Relaxed structures from a DFT study of these cases:
- solid Zr(C12H17)(C7H7) (C12H17 has SMILES C=C[CH-]C1=CCC2CC1C2(C)C, C7H7 has SMILES C1=CC=C[CH-]C=C1); molecular crystal, 4 formula units per primitive cell, an ordered model of a disordered crystal
- gaseous Zr(C12H17)(C7H7) (C12H17 has SMILES C=C[CH-]C1=CCC2CC1C2(C)C, C7H7 has SMILES C1=CC=C[CH-]C=C1); 4 formula units per primitive cell, an ordered model of a disordered crystal

They can include metastable forms, forms that only their symmetry keeps from distorting, and reference structures, such as a clean host or a free molecule. Many lattices were held, and may come from another functional.

The crystal (Zr(C12H17)(C7H7)), relaxed in rev-vdW-DF2 with the lattice free:
{"group": "P2_12_12_1", "cell": {"a": 10.456, "b": 10.861, "c": 13.611}, "sites": [["C", "4a", 0.0018, 0.8303, 0.4783], ["C", "4a", 0.0064, 0.1402, 0.2016], ["C", "4a", 0.0356, 0.2858, 0.4751], ["C", "4a", 0.0466, 0.2734, 0.5868], ["C", "4a", 0.0737, 0.7109, 0.8744], ["C", "4a", 0.076, 0.3354, 0.1075], ["C", "4a", 0.0769, 0.2526, 0.1892], ["C", "4a", 0.0818, 0.3884, 0.7489], ["C", "4a", 0.0898, 0.5897, 0.3598], ["C", "4a", 0.0962, 0.3949, 0.637], ["C", "4a", 0.0974, 0.7413, 0.5049], ["C", "4a", 0.1308, 0.2671, 0.7893], ["C", "4a", 0.1379, 0.6351, 0.4517], ["C", "4a", 0.1744, 0.1777, 0.7234], ["C", "4a", 0.1805, 0.2185, 0.6169], ["C", "4a", 0.2062, 0.0557, 0.9343], ["C", "4a", 0.2257, 0.0594, 0.7484], ["C", "4a", 0.2337, 0.3521, 0.611], ["C", "4a", 0.2371, 0.0044, 0.8436], ["H", "4a", 0.0032, 0.4113, 0.9739], ["H", "4a", 0.0176, 0.0952, 0.2729], ["H", "4a", 0.0179, 0.1947, 0.4416], ["H", "4a", 0.0199, 0.9, 0.7302], ["H", "4a", 0.045, 0.8465, 0.0447], ["H", "4a", 0.0613, 0.4829, 0.607], ["H", "4a", 0.0758, 0.7034, 0.7938], ["H", "4a", 0.0807, 0.6167, 0.9047], ["H", "4a", 0.0966, 0.2432, 0.8624], ["H", "4a", 0.1221, 0.3247, 0.441], ["H", "4a", 0.1299, 0.1222, 0.9461], ["H", "4a", 0.1325, 0.4672, 0.7825], ["H", "4a", 0.1345, 0.4182, 0.116], ["H", "4a", 0.1362, 0.2805, 0.2516], ["H", "4a", 0.1407, 0.5103, 0.3295], ["H", "4a", 0.1535, 0.763, 0.5705], ["H", "4a", 0.1593, 0.7621, 0.8983], ["H", "4a", 0.1896, 0.6243, 0.1631], ["H", "4a", 0.2059, 0.0804, 0.3445], ["H", "4a", 0.2199, 0.586, 0.4821], ["H", "4a", 0.2227, 0.1476, 0.5691], ["H", "4a", 0.234, 0.9942, 0.1877], ["H", "4a", 0.2368, 0.6225, 0.0363], ["H", "4a", 0.238, 0.008, 0.0005], ["Zr", "4a", 0.1401, 0.8015, 0.342]]}

A free molecule (19 C, 24 H and 1 Zr atoms), relaxed in rev-vdW-DF2:
44
pbc="F F F"
H -3.305 -2.944 2.046
H -3.245 -1.375 2.88
H -2.422 -2.784 3.582
H 0.275 -3.142 1.006
H -1.301 -3.96 1.022
H -0.387 -3.775 2.535
H -1.061 1.129 1.351
H -2.445 0.402 2.228
H 1.321 0.255 2.261
H 1.462 -1.503 2.313
H -0.565 -0.707 3.607
H -2.571 -1.065 0.108
H 2.233 -0.627 -3.564
H 2.266 -1.196 -1.815
H -0.162 -0.836 -3.716
H -1.392 3.474 -2.157
H -1.079 3.376 0.195
H 0.195 3.055 -3.88
H 0.817 2.637 1.394
H 2.399 2.238 -3.667
H 2.903 1.872 0.562
H 3.613 1.706 -1.704
H 1.752 -1.046 -0.068
H -1.7 -1.054 -1.95
C -2.66 -2.272 2.635
C -0.647 -3.274 1.586
C -1.501 0.188 1.712
C 0.837 -0.679 1.918
C -0.575 -0.772 2.506
C -1.631 -0.962 0.673
C -1.372 -1.964 1.866
C 1.677 -0.81 -2.644
C 0.294 -0.96 -2.726
C -0.385 3.217 -1.824
C -0.19 3.171 -0.405
C 0.575 2.978 -2.859
C 0.947 2.727 0.313
C 1.901 2.497 -2.73
C 2.209 2.254 -0.189
C 2.634 2.157 -1.54
C 0.813 -0.756 0.401
C -0.648 -1.012 -1.652
C -0.417 -0.96 -0.24
Zr 0.536 1.1 -1.374

A free molecule (19 C, 24 H and 1 Zr atoms), relaxed in rev-vdW-DF2:
44
pbc="F F F"
H -2.912 -3.556 1.622
H -3.192 -2.044 2.515
H -2.204 -3.331 3.238
H 0.047 -3.918 2.347
H 0.726 -3.099 0.917
H -0.684 -4.166 0.746
H -1.343 0.864 1.29
H -2.654 -0.127 2.007
H 1.065 0.353 2.385
H 1.5 -1.356 2.384
H -0.736 -0.978 3.513
H -2.347 -1.483 -0.167
H 2.607 -0.059 -3.36
H 2.588 -0.703 -1.637
H 0.304 -0.657 -3.74
H 3.392 2.388 -1.34
H 2.244 2.804 -3.37
H 2.506 2.309 0.868
H -0.048 3.239 -3.724
H 0.264 2.66 1.563
H -1.802 3.283 -2.116
H -1.643 3.121 0.248
H 1.908 -0.734 0.059
H -1.317 -1.225 -2.134
C -2.444 -2.817 2.293
C -0.208 -3.415 1.399
C -1.646 -0.154 1.574
C 0.779 -0.629 1.964
C -0.642 -0.986 2.414
C -1.49 -1.255 0.486
C -1.166 -2.26 1.66
C 2.014 -0.379 -2.503
C 0.689 -0.755 -2.718
C 2.339 2.654 -1.236
C 1.644 2.924 -2.466
C 1.81 2.604 0.08
C 0.266 3.174 -2.68
C 0.453 2.827 0.5
C -0.791 3.189 -1.715
C -0.691 3.105 -0.288
C 0.897 -0.63 0.449
C -0.317 -1.022 -1.738
C -0.22 -1.003 -0.31
Zr 0.454 1.243 -1.277
